Relaxed structures from a DFT study of CCHC adsorbed on Co(0001)

They can include metastable forms and reference structures, such as a clean host or a free molecule. Learned potentials proposed many of the starting structures, and made any amorphous part.

A slab (C3Co64H, net moment 101.6 μB), relaxed in rev-vdW-DF2 with the first 32 atoms held:
68
Lattice="9.913 0 0 -4.9565 8.5849 0 0 0 22.5" pbc="T T F"
Co 0 1.431 6
Co 2.478 1.431 6
Co 4.957 1.431 6
Co 7.435 1.431 6
Co -1.239 3.577 6
Co 1.239 3.577 6
Co 3.717 3.577 6
Co 6.196 3.577 6
Co -2.478 5.723 6
Co 0 5.723 6
Co 2.478 5.723 6
Co 4.957 5.723 6
Co -3.717 7.87 6
Co -1.239 7.87 6
Co 1.239 7.87 6
Co 3.717 7.87 6
Co 1.239 0.715 8.001
Co 3.717 0.715 8.001
Co 6.196 0.715 8.001
Co 8.674 0.715 8.001
Co 0 2.862 8.001
Co 2.478 2.862 8.001
Co 4.957 2.862 8.001
Co 7.435 2.862 8.001
Co -1.239 5.008 8.001
Co 1.239 5.008 8.001
Co 3.717 5.008 8.001
Co 6.196 5.008 8.001
Co -2.478 7.154 8.001
Co 0 7.154 8.001
Co 2.478 7.154 8.001
Co 4.957 7.154 8.001
Co 0.004 1.417 10.03
Co 4.965 1.428 10.034
Co -1.258 3.588 9.996
Co 1.253 3.581 10.03
Co 3.724 3.586 10.028
Co 6.194 3.572 10.036
Co -2.475 5.728 10.036
Co 2.481 5.714 10.046
Co 4.959 5.722 10.044
Co -3.721 7.859 10.028
Co -1.232 7.864 10.034
Co 1.248 7.864 10.041
Co 3.726 7.872 10.046
Co 2.477 1.431 10.05
Co 7.454 1.421 10.052
Co 0.018 5.712 10.052
Co -0.073 2.904 11.926
Co 1.284 0.679 12.027
Co 3.728 0.709 11.97
Co 6.214 0.71 11.979
Co 2.532 2.841 12.027
Co 4.954 2.851 11.975
Co 7.4 2.869 11.963
Co -1.263 5.034 11.963
Co 3.738 5.013 11.984
Co 6.201 5.005 11.976
Co 0.013 7.141 11.979
Co 4.962 7.133 11.984
Co -2.47 7.161 11.975
Co 2.484 7.151 11.98
Co 8.667 0.689 12.102
Co 1.259 5.027 12.102
C 0.068 1.468 13.207
C 1.241 3.499 13.207
C 0.315 2.68 13.934
H -0.291 3.03 14.778

A slab (C3Co64H, net moment 101.8 μB), relaxed in rev-vdW-DF2 with the first 32 atoms held:
68
Lattice="9.913 0 0 -4.9565 8.5849 0 0 0 22.5" pbc="T T F"
Co 0 1.431 6
Co 2.478 1.431 6
Co 4.957 1.431 6
Co 7.435 1.431 6
Co -1.239 3.577 6
Co 1.239 3.577 6
Co 3.717 3.577 6
Co 6.196 3.577 6
Co -2.478 5.723 6
Co 0 5.723 6
Co 2.478 5.723 6
Co 4.957 5.723 6
Co -3.717 7.87 6
Co -1.239 7.87 6
Co 1.239 7.87 6
Co 3.717 7.87 6
Co 1.239 0.715 8.001
Co 3.717 0.715 8.001
Co 6.196 0.715 8.001
Co 8.674 0.715 8.001
Co 0 2.862 8.001
Co 2.478 2.862 8.001
Co 4.957 2.862 8.001
Co 7.435 2.862 8.001
Co -1.239 5.008 8.001
Co 1.239 5.008 8.001
Co 3.717 5.008 8.001
Co 6.196 5.008 8.001
Co -2.478 7.154 8.001
Co 0 7.154 8.001
Co 2.478 7.154 8.001
Co 4.957 7.154 8.001
Co -0.006 1.435 10.034
Co 2.494 1.434 10.033
Co -1.234 3.566 10.045
Co 1.244 3.578 10.03
Co 3.725 3.566 10.04
Co 6.201 3.563 10.044
Co -2.468 5.706 10.034
Co 0.002 5.726 10.034
Co 2.486 5.726 10.033
Co 4.955 5.705 10.032
Co -3.712 7.817 9.983
Co -1.241 7.883 10.049
Co 1.245 7.869 10.036
Co 3.73 7.883 10.046
Co 4.956 1.422 10.054
Co 7.444 1.423 10.051
Co 1.241 0.578 11.909
Co 6.197 0.718 11.979
Co 0.022 2.936 12.039
Co 2.471 2.937 12.03
Co 4.973 2.867 11.986
Co 7.426 2.866 11.986
Co -1.229 5.01 11.976
Co 1.241 5.05 11.963
Co 3.714 5.011 11.973
Co 6.2 5.004 11.973
Co -2.468 7.111 11.967
Co 4.954 7.11 11.962
Co -0.004 7.176 11.972
Co 2.49 7.176 11.973
Co 3.718 0.716 12.115
Co 8.673 0.715 12.107
C 0.052 1.461 13.188
C 2.406 1.474 13.184
C 1.226 1.891 13.899
H 1.224 2.339 14.903

A slab (C3Co64H, net moment 101.8 μB), relaxed in rev-vdW-DF2 with the first 32 atoms held:
68
Lattice="9.913 0 0 -4.9565 8.5849 0 0 0 22.5" pbc="T T F"
Co 0 1.431 6
Co 2.478 1.431 6
Co 4.957 1.431 6
Co 7.435 1.431 6
Co -1.239 3.577 6
Co 1.239 3.577 6
Co 3.717 3.577 6
Co 6.196 3.577 6
Co -2.478 5.723 6
Co 0 5.723 6
Co 2.478 5.723 6
Co 4.957 5.723 6
Co -3.717 7.87 6
Co -1.239 7.87 6
Co 1.239 7.87 6
Co 3.717 7.87 6
Co 1.239 0.715 8.001
Co 3.717 0.715 8.001
Co 6.196 0.715 8.001
Co 8.674 0.715 8.001
Co 0 2.862 8.001
Co 2.478 2.862 8.001
Co 4.957 2.862 8.001
Co 7.435 2.862 8.001
Co -1.239 5.008 8.001
Co 1.239 5.008 8.001
Co 3.717 5.008 8.001
Co 6.196 5.008 8.001
Co -2.478 7.154 8.001
Co 0 7.154 8.001
Co 2.478 7.154 8.001
Co 4.957 7.154 8.001
Co 0.005 1.426 10.041
Co 2.458 1.429 10.025
Co 4.985 1.429 10.022
Co 7.438 1.426 10.041
Co -1.236 3.569 10.044
Co 1.237 3.579 10.036
Co 3.721 3.571 10.021
Co 6.206 3.579 10.034
Co -2.466 5.715 10.01
Co -0.003 5.716 10.011
Co 2.48 5.721 10.03
Co 4.964 5.722 10.03
Co -1.236 7.856 10.046
Co 1.245 7.876 10.049
Co 3.722 7.87 10.031
Co -3.714 7.877 10.05
Co 8.677 0.708 11.985
Co 3.723 0.828 11.965
Co 0.004 2.853 11.98
Co 2.461 2.898 11.966
Co 4.978 2.901 11.962
Co 7.434 2.851 11.98
Co -1.236 5.029 11.959
Co 1.234 5.019 11.971
Co 3.72 5.003 11.963
Co 6.208 5.019 11.968
Co -2.519 7.139 12.042
Co 0.043 7.138 12.039
Co 2.496 7.144 11.972
Co 4.943 7.144 11.974
Co 1.229 0.694 12.115
Co 6.214 0.691 12.109
C -2.399 8.549 13.257
C -0.059 8.549 13.256
C 3.729 0.363 13.979
H 3.729 1.059 14.825
